Relaxed point defects in Si3N4 (P63/m)

Each is one defect in a periodic cell, named by the atoms that it adds and removes. Nearby atoms may have rearranged, and its site needn't be the most stable one. Unless it was free, the lattice is the bulk crystal's, which may come from another functional.

Sn in place of one N atom (N47Si36Sn, charge -1), loosely relaxed in r2SCAN:
84
Lattice="3.8028 -6.5866 5.8114 -7.6056 0 5.8114 -3.8028 -6.5866 -5.8114" pbc="T T T"
Sn -3.365 -5.889 -5.072
N -2.773 -8.686 -2.196
N -6.152 -6.367 -2.2
N -2.426 -4.592 -2.122
N -1.286 -10.752 -0.818
N -8.707 -6.877 -0.802
Si -3.566 -9.244 -0.749
N -5.142 -8.521 -0.743
N -1.401 -6.753 -0.724
Si -6.206 -5.422 -0.733
Si -1.584 -5.028 -0.704
N -4.809 -4.391 -0.712
N -1.336 -1.939 -0.724
Si -0.459 -10.302 0.727
N -7.52 -8.823 0.721
N -2.792 -8.722 0.729
N -0.035 -8.653 0.749
Si -5.963 -8.095 0.722
Si -8.847 -7.742 0.724
Si -1.421 -7.649 0.739
N -6.152 -6.372 0.722
Si -3.996 -3.907 0.729
N -3.776 -2.189 0.704
Si -2.196 -1.484 0.716
N -2.405 -4.594 0.758
N -1.335 -1.948 2.149
Si -2.492 -11.966 2.198
N -3.882 -10.964 2.16
Si -3.58 -9.262 2.193
N -5.15 -8.533 2.186
N -8.703 -6.857 2.245
N -1.423 -6.749 2.203
Si -6.22 -5.435 2.182
Si 1.401 -5.401 2.181
Si -9.178 -5.128 2.217
Si -1.569 -5.03 2.2
N -7.587 -4.377 2.211
N -4.814 -4.412 2.171
N 0.022 -4.357 2.195
Si -7.385 -2.669 2.186
Si 0.265 -2.639 2.162
N -1.281 -10.733 2.277
N -6.259 -11.272 3.578
Si -0.22 -10.47 3.63
N 0.015 -8.753 3.643
Si -5.987 -8.104 3.642
Si 1.606 -8.088 3.64
Si -1.381 -7.731 3.633
N -6.15 -6.375 3.648
N 1.414 -6.359 3.631
N -2.431 -4.631 3.635
Si -3.998 -3.928 3.615
N -6.553 -2.154 3.627
N -3.733 -2.24 3.553
Si -2.17 -1.507 3.61
Si -5.096 -1.199 3.593
Si -7.818 -10.509 3.652
N -7.547 -8.817 3.695
N -2.81 -8.707 3.651
Si -8.905 -7.762 3.664
Si -5.373 -11.741 5.047
N -3.786 -10.973 5.049
Si -3.594 -9.263 5.093
N -5.179 -8.563 5.113
N -1.394 -6.793 5.081
Si -6.208 -5.413 5.084
Si 1.3 -5.381 5.062
Si -1.625 -5.081 5.082
N -7.588 -4.367 5.097
N -4.815 -4.388 5.069
N -0.075 -4.36 5.085
Si -7.344 -2.653 5.089
N -2.773 -8.761 6.54
Si -6.018 -8.077 6.548
Si -1.363 -7.751 6.523
N -6.165 -6.349 6.543
N 1.342 -6.333 6.532
N -2.473 -4.688 6.513
Si -4.007 -3.92 6.531
N -6.468 -2.214 6.529
N -5.172 -8.543 7.992
N -1.369 -6.815 7.97
Si -1.637 -5.101 7.958
N -4.815 -4.384 7.984

Sn in place of one N atom (N47Si36Sn, charge +1), relaxed in r2SCAN:
84
Lattice="3.8028 -6.5866 5.8114 -7.6056 0 5.8114 -3.8028 -6.5866 -5.8114" pbc="T T T"
Sn -3.447 -5.923 -5.077
N -2.739 -8.745 -2.19
N -6.162 -6.391 -2.184
N -2.433 -4.577 -2.108
Si -3.573 -9.28 -0.783
N -1.144 -10.903 -0.72
N -5.097 -8.511 -0.718
N -8.802 -6.852 -0.748
N -1.427 -6.732 -0.745
Si -6.226 -5.434 -0.724
Si -1.582 -4.996 -0.699
N -4.827 -4.405 -0.732
N -1.348 -1.973 -0.724
Si -1.064 -9.974 0.725
N -2.596 -8.911 0.729
N -7.501 -8.841 0.733
N -0.032 -8.664 0.733
Si -5.956 -8.093 0.727
Si -8.831 -7.784 0.722
Si -1.338 -7.538 0.732
N -6.172 -6.381 0.728
Si -4.019 -3.924 0.727
N -3.794 -2.212 0.708
Si -2.208 -1.55 0.721
N -2.415 -4.588 0.759
Si -2.501 -12.054 2.196
N -3.835 -10.986 2.164
N -1.146 -10.899 2.169
Si -3.589 -9.293 2.232
N -5.108 -8.514 2.175
N -8.804 -6.835 2.191
N -1.448 -6.734 2.211
Si -6.233 -5.434 2.185
Si 1.402 -5.424 2.176
Si -9.218 -5.079 2.234
Si -1.58 -5.002 2.207
N -7.605 -4.384 2.205
N -4.822 -4.417 2.181
N 0.027 -4.376 2.194
Si -7.381 -2.679 2.185
Si 0.27 -2.666 2.158
N -1.332 -1.974 2.163
N -6.241 -11.237 3.551
Si -7.793 -10.501 3.64
Si -0.21 -10.48 3.631
N -2.772 -8.765 3.647
N 0.001 -8.768 3.605
Si -5.979 -8.098 3.641
Si 1.607 -8.122 3.631
Si -8.922 -7.74 3.633
Si -1.379 -7.734 3.64
N -6.177 -6.383 3.645
N 1.422 -6.39 3.624
N -2.42 -4.602 3.647
Si -4.007 -3.923 3.628
N -6.558 -2.16 3.628
N -3.744 -2.225 3.606
Si -2.165 -1.529 3.623
Si -5.119 -1.186 3.621
N -7.56 -8.799 3.68
Si -5.414 -11.694 5.028
N -3.804 -10.983 5.057
Si -3.584 -9.28 5.103
N -5.172 -8.576 5.099
N -1.39 -6.801 5.083
Si 1.303 -5.466 5.062
Si -6.209 -5.424 5.086
Si -1.611 -5.088 5.078
N -7.581 -4.373 5.103
N -4.809 -4.411 5.085
N -0.026 -4.39 5.078
Si -7.345 -2.662 5.085
N -2.775 -8.765 6.542
Si -5.993 -8.102 6.541
Si -1.367 -7.758 6.534
N -6.192 -6.377 6.54
N 1.334 -6.394 6.533
N -2.436 -4.678 6.514
Si -3.99 -3.946 6.538
N -6.482 -2.2 6.531
N -5.178 -8.574 7.986
N -1.36 -6.817 7.984
Si -1.613 -5.11 7.952
N -4.813 -4.403 7.998

Sn in place of one N atom (N47Si36Sn, charge +3), loosely relaxed in r2SCAN:
84
Lattice="3.8028 -6.5866 5.8114 -7.6056 0 5.8114 -3.8028 -6.5866 -5.8114" pbc="T T T"
Sn -3.783 -6.292 -5.088
N -2.408 -4.593 -2.285
N -2.746 -8.771 -2.192
N -6.177 -6.389 -2.171
Si -3.572 -9.274 -0.768
N -1.462 -6.734 -0.764
Si -1.588 -5.006 -0.785
N -4.761 -4.431 -0.76
N -1.085 -10.996 -0.689
N -5.096 -8.511 -0.714
N -8.968 -6.802 -0.691
Si -6.16 -5.435 -0.718
N -1.337 -1.941 -0.715
Si -1.041 -10.005 0.724
N -2.575 -8.929 0.73
N -7.515 -8.823 0.737
N -0.03 -8.677 0.718
Si -5.954 -8.097 0.731
Si -8.856 -7.804 0.723
Si -1.337 -7.542 0.721
N -6.167 -6.383 0.728
N -2.387 -4.547 0.698
Si -4.002 -3.923 0.713
N -3.829 -2.207 0.72
Si -2.258 -1.599 0.725
N -1.085 -10.997 2.136
N -8.986 -6.798 2.141
Si -9.077 -5.038 2.096
Si -2.535 -12.048 2.221
Si -5.426 -11.662 2.23
N -3.839 -10.964 2.203
Si -3.582 -9.27 2.233
N -5.115 -8.524 2.178
N -1.458 -6.73 2.198
Si -6.161 -5.438 2.182
Si 1.408 -5.437 2.171
Si -1.588 -5.003 2.18
N -7.516 -4.364 2.18
N -4.774 -4.418 2.177
N 0.027 -4.397 2.181
Si 0.259 -2.708 2.172
Si -7.359 -2.646 2.181
N -1.318 -1.93 2.16
Si -0.188 -10.485 3.592
N -7.59 -8.773 3.65
N -2.754 -8.752 3.643
N 0.002 -8.772 3.597
Si -5.986 -8.103 3.638
Si 1.605 -8.124 3.615
Si -8.967 -7.726 3.623
Si -1.369 -7.713 3.64
N -6.178 -6.388 3.633
N 1.414 -6.399 3.621
N -2.402 -4.564 3.644
Si -3.998 -3.902 3.64
N -3.762 -2.186 3.645
N -6.562 -2.144 3.636
Si -2.173 -1.521 3.643
Si -5.145 -1.151 3.634
N -6.229 -11.221 3.73
Si -7.798 -10.491 3.662
Si 1.272 -5.466 5.045
N -3.715 -10.954 5.084
Si -3.558 -9.236 5.1
N -5.178 -8.603 5.092
N -1.371 -6.772 5.089
Si -6.202 -5.433 5.077
Si -1.618 -5.06 5.101
N -7.586 -4.391 5.061
N -4.809 -4.404 5.093
N -0.025 -4.379 5.098
Si -7.353 -2.7 5.066
Si -5.278 -11.636 5.165
N -2.779 -8.714 6.544
Si -5.99 -8.106 6.534
Si -1.379 -7.718 6.545
N -6.192 -6.385 6.532
N 1.378 -6.403 6.539
N -6.525 -2.191 6.529
N -2.424 -4.643 6.572
Si -3.993 -3.944 6.553
N -5.177 -8.598 7.978
N -1.36 -6.78 8.009
N -4.798 -4.417 8.02

Sn in place of one N atom (N47Si36Sn, atomic moments summing to 0.6 μB), loosely relaxed in r2SCAN:
84
Lattice="3.8028 -6.5866 5.8114 -7.6056 0 5.8114 -3.8028 -6.5866 -5.8114" pbc="T T T"
Sn -3.417 -5.994 -5.11
N -2.76 -8.724 -2.19
N -6.158 -6.369 -2.191
N -2.44 -4.589 -2.134
N -8.725 -6.882 -0.797
N -1.153 -10.853 -0.738
Si -3.574 -9.234 -0.741
N -5.141 -8.517 -0.739
N -1.412 -6.75 -0.74
Si -6.212 -5.425 -0.725
Si -1.588 -5.026 -0.711
N -4.817 -4.396 -0.7
N -1.34 -1.942 -0.721
N -7.508 -8.833 0.731
N -2.775 -8.734 0.726
N -0.017 -8.65 0.745
Si -5.957 -8.091 0.726
Si -8.83 -7.778 0.7
Si -1.418 -7.647 0.727
N -6.175 -6.373 0.73
Si -4.001 -3.908 0.74
N -3.784 -2.191 0.71
Si -2.205 -1.504 0.723
Si -0.445 -10.279 0.808
N -2.408 -4.59 0.752
Si -2.499 -11.978 2.207
N -3.869 -10.958 2.162
Si -3.58 -9.253 2.192
N -5.147 -8.524 2.189
N -8.842 -6.816 2.179
N -1.42 -6.751 2.193
Si -6.228 -5.423 2.182
Si 1.405 -5.403 2.184
Si -9.212 -5.049 2.194
Si -1.569 -5.032 2.193
N -7.605 -4.365 2.193
N -4.817 -4.414 2.181
N 0.025 -4.365 2.186
Si -7.384 -2.654 2.179
Si 0.263 -2.655 2.163
N -1.329 -1.949 2.154
N -1.256 -10.763 2.287
N -6.244 -11.253 3.583
Si -7.799 -10.493 3.648
N -2.8 -8.715 3.647
N 0.012 -8.75 3.642
Si -5.994 -8.093 3.639
Si 1.605 -8.086 3.642
Si -8.939 -7.738 3.637
Si -1.382 -7.724 3.63
N -6.184 -6.368 3.643
N 1.424 -6.357 3.638
N -2.417 -4.622 3.635
Si -3.992 -3.93 3.621
N -6.555 -2.154 3.623
N -3.735 -2.239 3.562
Si -2.172 -1.509 3.612
Si -5.099 -1.201 3.588
Si -0.228 -10.461 3.66
N -7.571 -8.786 3.663
Si -5.365 -11.745 5.04
N -3.79 -10.972 5.054
Si -3.594 -9.26 5.088
N -5.184 -8.561 5.104
N -1.384 -6.786 5.078
Si -6.213 -5.408 5.083
Si 1.319 -5.397 5.076
Si -1.601 -5.073 5.077
N -7.593 -4.366 5.088
N -4.811 -4.394 5.075
N -0.036 -4.356 5.082
Si -7.35 -2.658 5.081
N -2.777 -8.751 6.534
Si -6 -8.061 6.545
Si -1.366 -7.744 6.52
N -6.164 -6.343 6.542
N 1.354 -6.344 6.543
N -2.45 -4.679 6.512
Si -3.994 -3.937 6.535
N -6.48 -2.201 6.524
N -5.174 -8.54 7.993
N -1.367 -6.81 7.971
Si -1.623 -5.095 7.959
N -4.808 -4.387 7.996

Sn in place of one N atom (N47Si36Sn, charge +2, atomic moments summing to 0.6 μB), loosely relaxed in r2SCAN:
84
Lattice="3.8028 -6.5866 5.8114 -7.6056 0 5.8114 -3.8028 -6.5866 -5.8114" pbc="T T T"
Sn -3.588 -6.069 -5.082
N -2.741 -8.759 -2.191
N -6.17 -6.39 -2.177
N -2.426 -4.59 -2.195
Si -3.572 -9.275 -0.775
N -1.442 -6.733 -0.754
N -1.111 -10.946 -0.702
N -5.096 -8.511 -0.717
N -8.877 -6.837 -0.72
Si -6.197 -5.435 -0.72
Si -1.586 -5.001 -0.742
N -4.8 -4.414 -0.744
N -1.347 -1.963 -0.722
Si -1.05 -9.984 0.726
N -2.586 -8.918 0.73
N -7.501 -8.837 0.735
N -0.03 -8.666 0.726
Si -5.95 -8.095 0.729
Si -8.836 -7.802 0.722
Si -1.339 -7.538 0.727
N -6.17 -6.383 0.728
N -2.404 -4.57 0.728
Si -4.012 -3.921 0.721
N -3.807 -2.207 0.714
Si -2.228 -1.568 0.722
Si -2.518 -12.049 2.209
Si -5.421 -11.681 2.186
N -3.838 -10.974 2.184
N -1.117 -10.943 2.154
Si -3.585 -9.281 2.233
N -5.111 -8.518 2.178
N -8.889 -6.825 2.165
N -1.452 -6.731 2.206
Si -6.201 -5.436 2.182
Si 1.403 -5.431 2.175
Si -9.154 -5.066 2.166
Si -1.585 -5.002 2.192
N -7.569 -4.376 2.187
N -4.803 -4.415 2.18
N 0.026 -4.386 2.187
Si -7.371 -2.663 2.182
Si 0.262 -2.686 2.165
N -1.328 -1.958 2.161
N -6.24 -11.234 3.638
Si -7.798 -10.495 3.649
Si -0.203 -10.482 3.614
N -2.762 -8.76 3.646
N -0.001 -8.769 3.6
Si -5.982 -8.1 3.64
Si 1.604 -8.124 3.625
Si -8.944 -7.734 3.632
Si -1.375 -7.722 3.641
N -6.181 -6.384 3.638
N 1.419 -6.395 3.623
N -2.412 -4.583 3.645
Si -4.004 -3.913 3.634
N -6.561 -2.153 3.631
N -3.752 -2.207 3.626
Si -2.168 -1.526 3.631
Si -5.131 -1.172 3.623
N -7.574 -8.785 3.664
Si -5.349 -11.675 5.093
N -3.767 -10.971 5.074
Si -3.572 -9.259 5.102
N -5.175 -8.591 5.096
N -1.379 -6.786 5.087
Si 1.289 -5.464 5.053
Si -6.208 -5.429 5.082
Si -1.614 -5.074 5.089
N -7.585 -4.381 5.082
N -4.81 -4.409 5.089
N -0.024 -4.382 5.088
Si -7.352 -2.68 5.076
N -2.775 -8.741 6.543
Si -5.99 -8.103 6.538
Si -1.37 -7.739 6.539
N -6.193 -6.381 6.537
N 1.369 -6.392 6.536
N -2.429 -4.662 6.543
Si -3.991 -3.948 6.545
N -6.504 -2.193 6.53
N -5.18 -8.588 7.983
N -1.357 -6.799 7.994
N -4.807 -4.41 8.008
